Relaxed surfaces of Ti2ON2 (Iba2)

Miller indices refer to the conventional cell with roughly a = 9.4 Å, b = 9.4 Å, c = 9.4 Å. A slab's termination, or an adsorbate's site, needn't be the most stable one. Unless it was free, the lattice is the bulk crystal's, which may come from another functional.

A (111) slab (64 N, 32 O and 64 Ti atoms), relaxed in r2SCAN with the first 74 atoms held:
160
Lattice="13.3273 0 0 6.6591 11.5461 0 0 0 24.8693" pbc="T T F"
O 4.66 1.104 10.344
O 8.427 6.423 10.348
N 15.244 6.945 10.358
O 2.017 0.974 10.528
N 9.832 4.155 10.495
N 16.505 9.365 10.515
N 11.42 6.782 10.587
N 13.434 9.376 10.619
N 10.169 9.83 10.633
Ti 15.288 4.941 10.792
Ti 6.668 7.395 10.848
Ti 13.332 7.395 10.848
Ti 11.96 10.71 10.797
Ti 6.423 2.1 10.903
Ti 9.769 7.882 10.89
Ti 11.607 4.829 10.97
Ti 14.912 10.587 10.991
Ti 5.089 4.745 11.089
Ti 8.393 10.504 11.109
Ti 13.581 1.833 11.281
Ti 3.339 2.272 11.307
Ti 10.002 2.272 11.307
Ti 8.04 4.603 11.269
Ti 16.895 7.597 11.293
Ti 18.039 10.373 11.275
O 9.891 0.276 11.515
N 11.925 2.87 11.537
O 19.842 11.376 11.508
N 6.812 0.271 11.632
N 7.999 8.668 11.621
O 13.486 5.496 11.66
N 8.08 2.687 11.795
N 14.915 3.242 11.786
N 5.338 8.548 11.79
N 6.529 5.76 12.034
N 5.089 3.047 12.063
O 3.45 5.652 12.077
N 10.159 7.738 12.817
N 13.229 7.84 12.792
O 11.573 10.449 12.82
O 11.324 4.954 13.065
O 15.091 10.273 13.069
N 8.58 10.795 13.079
N 3.182 1.669 13.236
O 8.681 4.824 13.249
N 16.495 8.005 13.215
N 13.439 1.68 13.34
N 18.084 10.633 13.308
N 10.173 2.134 13.354
Ti 11.965 3.014 13.518
Ti 8.624 8.791 13.513
Ti 9.773 0.186 13.611
Ti 13.087 5.95 13.624
Ti 6.668 11.246 13.569
Ti 13.332 11.246 13.569
Ti 14.916 2.891 13.712
Ti 18.271 8.679 13.691
Ti 8.397 2.808 13.83
Ti 11.752 8.595 13.81
Ti 4.717 2.677 13.995
Ti 6.918 5.683 14.001
Ti 10.002 6.122 14.028
Ti 16.666 6.122 14.028
Ti 14.704 8.453 13.99
Ti 10.232 11.447 14.014
O 6.519 3.68 14.229
O 3.227 4.126 14.236
N 8.003 0.972 14.342
N 5.261 6.72 14.258
N 13.476 4.121 14.353
O 6.822 9.346 14.381
N 5.343 0.852 14.511
N 14.744 6.538 14.515
N 8.252 7.092 14.507
N 19.884 11.525 7.334
N 10.035 0.099 7.403
O 11.693 2.815 7.406
O 1.717 2.722 7.611
N 8.495 3.034 7.676
O 18.099 8.698 7.66
N 4.841 2.902 7.765
N 6.694 5.605 7.764
N 3.498 5.912 7.834
N 3.224 0.286 7.868
N 9.835 5.613 7.868
O 15.273 8.621 7.905
Ti 11.707 0.885 8.08
Ti 6.671 3.582 8.167
Ti 3.133 4.005 8.202
Ti 5.254 6.874 8.19
Ti 8.755 1.217 8.309
Ti 13.344 3.358 8.288
Ti 6.287 9.859 8.304
Ti 1.388 0.698 8.408
Ti 4.819 1.085 8.391
Ti 10.201 3.83 8.416
Ti 8.203 6.555 8.408
Ti 15.195 6.696 8.461
Ti 16.616 9.977 8.461
O 13.097 7.471 8.604
O 9.894 8.088 8.638
Ti 11.394 6.503 8.672
Ti 13.622 9.51 8.704
Ti 9.953 10.006 8.694
N 12.02 10.548 8.733
N 14.655 4.858 8.932
N 6.867 7.94 8.944
O 6.813 1.63 9.008
N 12.025 4.746 9.085
N 8.074 10.374 9.114
N 14.885 10.93 9.099
N 13.205 1.849 9.312
N 18.348 10.777 9.323
O 10.156 1.808 9.381
N 3.515 3.885 10.091
N 6.56 4.018 10.066
O 4.905 6.586 10.077
N 11.779 6.905 14.795
O 10.109 9.463 14.791
N 13.164 9.616 14.75
N 10.169 0.088 15.511
N 13.16 0.103 15.508
O 11.615 2.755 15.504
O 1.801 2.58 15.723
O 17.974 8.791 15.716
N 8.563 3.157 15.758
N 3.204 0.297 15.87
N 9.84 5.513 15.884
O 15.349 8.647 15.86
N 4.651 2.962 16.136
Ti 6.709 3.53 16.13
N 3.533 6.06 16.137
Ti 3.066 4.05 16.157
N 6.796 5.453 16.159
Ti 5.322 6.904 16.158
Ti 5.07 0.849 16.391
Ti 8.579 1.092 16.375
Ti 14.895 6.62 16.442
Ti 8.267 6.903 16.413
Ti 1.274 0.726 16.539
Ti 13.37 3.584 16.479
Ti 6.419 9.798 16.503
Ti 16.654 10.105 16.55
Ti 10.414 3.66 16.562
Ti 11.34 6.496 16.645
Ti 13.516 9.576 16.681
Ti 9.972 9.97 16.666
Ti 11.735 0.892 16.781
O 6.762 1.692 16.965
N 14.747 4.847 17.01
N 6.803 7.918 16.978
O 13.294 7.634 17.076
O 9.933 7.869 17.059
N 11.83 10.541 17.096
N 11.861 4.748 17.242
N 8.176 10.447 17.219
N 14.912 10.833 17.156
O 10.085 1.934 17.429
N 13.297 1.88 17.437
N 18.274 10.676 17.501

A (010) slab (48 N, 24 O and 48 Ti atoms), relaxed in r2SCAN:
120
Lattice="9.4206 0 0 0 9.4291 0 0 0 31.0578" pbc="T T F"
N 1.455 3.573 7.566
N 7.966 8.288 7.566
Ti 0.503 2.444 8.668
Ti 8.917 7.159 8.668
Ti 2.253 4.558 8.842
Ti 7.168 9.272 8.842
O 8.193 1.714 9.28
O 1.227 6.429 9.28
N 1.435 1.044 9.563
N 3.679 3.259 9.561
N 7.985 5.759 9.563
N 5.741 7.973 9.561
O 5.867 1.094 10.076
N 1.073 3.663 10.063
O 3.553 5.809 10.076
N 8.347 8.378 10.063
Ti 2.489 2.309 10.664
Ti 6.932 7.024 10.664
Ti 0.145 0.35 10.846
Ti 9.275 5.065 10.846
Ti 7.138 2.207 10.903
Ti 4.444 4.348 10.879
Ti 2.282 6.922 10.903
Ti 4.976 9.063 10.879
O 3.731 1.13 11.719
N 8.408 3.596 11.7
O 5.69 5.845 11.719
N 1.013 8.31 11.7
N 5.808 3.262 11.991
N 3.612 7.977 11.991
N 7.991 1.038 12.06
N 3.181 3.688 12.112
N 1.43 5.752 12.06
N 6.239 8.403 12.112
O 1.167 1.428 12.201
O 8.253 6.143 12.201
Ti 7.019 4.638 12.793
Ti 2.402 9.353 12.793
Ti 4.33 2.405 13.163
Ti 9.026 2.441 13.165
Ti 5.091 7.12 13.163
Ti 0.394 7.156 13.165
Ti 2.327 4.666 13.558
Ti 7.094 9.381 13.558
O 5.856 1.514 14.163
N 1.118 3.237 14.181
O 3.564 6.228 14.163
N 8.303 7.952 14.181
N 3.274 1.034 14.28
N 7.939 3.673 14.275
N 6.147 5.748 14.28
N 1.482 8.387 14.275
O 8.413 1.096 14.674
N 3.693 3.631 14.659
O 1.008 5.811 14.674
N 5.728 8.346 14.659
Ti 2.385 2.401 15.428
Ti 7.036 7.115 15.428
Ti 4.71 0.385 15.529
Ti 0 4.3 15.529
Ti 4.71 5.099 15.529
Ti 0 9.015 15.529
Ti 7.036 2.401 15.63
Ti 2.385 7.115 15.63
O 1.008 1.096 16.384
N 5.728 3.631 16.398
O 8.413 5.811 16.384
N 3.693 8.346 16.398
N 6.147 1.034 16.778
N 1.482 3.673 16.783
N 3.274 5.748 16.778
N 7.939 8.387 16.783
O 3.564 1.514 16.895
N 8.303 3.237 16.877
O 5.856 6.228 16.895
N 1.118 7.952 16.877
Ti 7.094 4.666 17.5
Ti 2.327 9.381 17.5
Ti 0.394 2.441 17.892
Ti 5.091 2.405 17.895
Ti 4.33 7.12 17.895
Ti 9.026 7.156 17.892
Ti 2.402 4.638 18.264
Ti 7.019 9.353 18.264
O 8.253 1.428 18.857
N 6.239 3.688 18.946
O 1.167 6.143 18.857
N 3.181 8.403 18.946
N 1.43 1.038 18.998
N 7.991 5.752 18.998
N 3.612 3.262 19.066
N 5.808 7.977 19.066
O 5.69 1.13 19.339
O 3.731 5.845 19.339
N 1.013 3.596 19.358
N 8.408 8.31 19.358
Ti 9.275 0.35 20.212
Ti 2.282 2.207 20.155
Ti 4.976 4.348 20.179
Ti 0.145 5.065 20.212
Ti 7.138 6.922 20.155
Ti 4.444 9.063 20.179
Ti 6.932 2.309 20.394
Ti 2.489 7.024 20.394
O 3.553 1.094 20.982
N 8.347 3.663 20.995
O 5.867 5.809 20.982
N 1.073 8.378 20.995
N 7.985 1.044 21.495
N 5.741 3.259 21.497
N 1.435 5.759 21.495
N 3.679 7.973 21.497
O 1.227 1.714 21.778
O 8.193 6.429 21.778
Ti 7.168 4.558 22.216
Ti 2.253 9.272 22.216
Ti 8.917 2.444 22.39
Ti 0.503 7.159 22.39
N 7.966 3.573 23.492
N 1.455 8.288 23.492

A (011) slab (32 N, 16 O and 32 Ti atoms), relaxed in r2SCAN with the first 33 atoms held:
80
Lattice="8.1628 0 0 -2.7267 7.6939 0 0 0 26.9843" pbc="T T F"
Ti 0.093 2.84 11.046
N 4.708 6.408 10.956
N 0.702 7.048 11.059
O 6.161 2.656 11.295
Ti 5.601 4.68 11.276
N 0.57 0.965 11.35
Ti 0.213 5.617 12.405
O 5.979 0.301 12.505
N 3.27 1.656 12.524
Ti 2.509 3.488 12.628
O 2.274 5.551 12.596
Ti 5.232 7.332 12.635
N 0.475 3.655 12.831
N 4.441 3.998 12.763
N -1.731 5.749 12.842
Ti 5.198 2.095 12.968
O 0.717 0.884 14.017
N 0.441 6.697 14.069
Ti 2.5 6.898 14.131
Ti 5.414 4.847 14.234
N 6.409 3.04 14.289
Ti 2.794 0.888 14.379
N 4.468 6.602 14.392
Ti 0.173 2.775 14.609
O 2.268 2.923 14.629
N 4.72 1.064 14.684
Ti -2.51 7.541 15.739
O 4.426 3.882 15.838
O -1.759 5.62 15.929
N 2.244 5.982 15.857
Ti 5.713 2.237 15.968
Ti 0.263 6.088 15.962
N 0.429 4.096 16.096
O 3.519 4.801 7.325
N 5.984 2.857 7.386
N 1.777 2.637 7.579
Ti -0.272 3.142 7.635
N 1.167 7.176 7.574
Ti 5.417 4.696 7.831
Ti 2.731 0.965 7.89
N -0.69 4.905 8.001
Ti 2.891 6.539 8.033
O 4.967 6.73 8.045
Ti 2.821 3.671 8.842
O 1.733 0.016 9.1
O 3.664 1.798 9.238
N -0.468 2.156 9.221
Ti 5.748 2.235 9.23
Ti 0.245 6.065 9.172
N 2.127 5.481 9.413
N 5.87 0.262 9.498
N 4.871 4.067 9.468
Ti 7.829 0.096 9.599
N 1.993 3.117 10.705
O -0.601 4.821 10.671
Ti 2.456 1.135 10.89
Ti 2.613 6.777 10.958
N 2.155 0.293 16.181
N -0.574 1.63 16.156
Ti 2.447 4.061 16.285
O 4.878 0.914 17.402
N 4.69 6.982 17.362
Ti 5.239 4.947 17.495
Ti -0.109 2.772 17.581
N 1.929 2.611 17.729
N 6.163 3.209 17.693
O 0.688 6.479 17.905
Ti 2.803 6.7 17.867
Ti 2.855 0.875 18.13
N 3.319 4.812 18.052
Ti 5.588 1.708 18.977
O -0.454 1.668 19.092
N 6.067 5.54 19.131
Ti 5.223 7.443 19.14
Ti 2.524 3.572 19.209
Ti -0.329 5.947 19.422
N 1.874 0.095 19.5
N 3.879 2.188 19.522
N 3.305 7.451 19.511
O 0.923 4.481 19.764

A (110) slab (32 N, 16 O and 32 Ti atoms), relaxed in r2SCAN with the first 33 atoms held:
80
Lattice="8.1628 0 0 -2.7169 7.6974 0 0 0 26.9368" pbc="T T F"
Ti 0.211 0.314 10.913
Ti 2.934 4.163 10.913
N 3.162 2.183 11.017
O 2.124 6.063 11.066
N -0.569 7.439 11.054
Ti 5.222 2.028 11.16
N 4.883 6.74 12.243
Ti -0.209 3.107 12.283
N -0.733 5.023 12.322
N 4.715 0.62 12.494
Ti 2.789 0.972 12.494
Ti 5.394 4.904 12.639
O 0.711 1.287 12.672
N 3.424 4.614 12.825
O 5.974 2.888 12.923
Ti 2.991 6.618 12.868
Ti -2.549 7.526 14.014
N 3.265 2.195 14.087
N 0.565 3.556 14.075
O -0.454 7.436 14.132
Ti 5.193 1.591 14.245
Ti -0.247 5.44 14.245
N 5.87 5.578 14.415
O 1.704 5.909 14.358
N 3.687 7.671 14.403
Ti 2.487 3.963 14.476
Ti 2.504 1.188 15.622
O 6.156 2.759 15.567
N 0.47 0.929 15.665
O 3.681 4.961 15.818
Ti 0.088 2.883 15.851
N 4.436 0.817 15.995
Ti 2.692 6.815 15.996
O 4.88 3.668 7.423
N -2.025 6.203 7.416
N 3.16 7.462 7.403
Ti 2.903 3.551 7.574
N 0.928 3.92 7.607
Ti 5.22 1.546 7.79
N 3.185 1.762 7.805
Ti -0.252 5.454 7.797
Ti 7.848 0.047 7.936
O 7.066 1.986 7.902
Ti 5.249 4.975 8.788
O 0.704 6.621 8.861
N 3.184 4.722 9.035
O 0.971 1.111 9.138
Ti 0.052 2.935 9.13
Ti 2.767 6.705 9.081
N -1.008 4.638 9.305
N 4.673 6.858 9.517
Ti 2.943 0.88 9.553
N 4.968 0.935 9.555
O 5.006 4.029 10.728
Ti 0.194 5.574 10.735
N 7.198 1.921 10.789
N 0.987 3.722 10.805
N 2.004 3.006 16.248
Ti 5.761 4.673 16.177
N -0.461 4.829 16.191
O 2.269 0.261 17.439
Ti 5.546 1.691 17.428
N 3.718 7.586 17.434
N 1.78 5.758 17.547
Ti 0.187 0.32 17.629
Ti 2.873 4.086 17.583
O -0.553 2.247 17.7
N 5.968 6.027 17.719
N 4.827 3.649 17.775
Ti -0.226 5.716 18.116
Ti 2.465 6.882 18.936
N 4.655 1.163 18.952
N 2.156 2.973 18.992
Ti 2.691 0.93 19.102
Ti 5.409 4.859 19.054
Ti 0.37 2.706 19.297
N -0.837 4.41 19.325
N 0.695 0.85 19.483
O 3.757 5.691 19.581
O 0.557 6.831 19.58
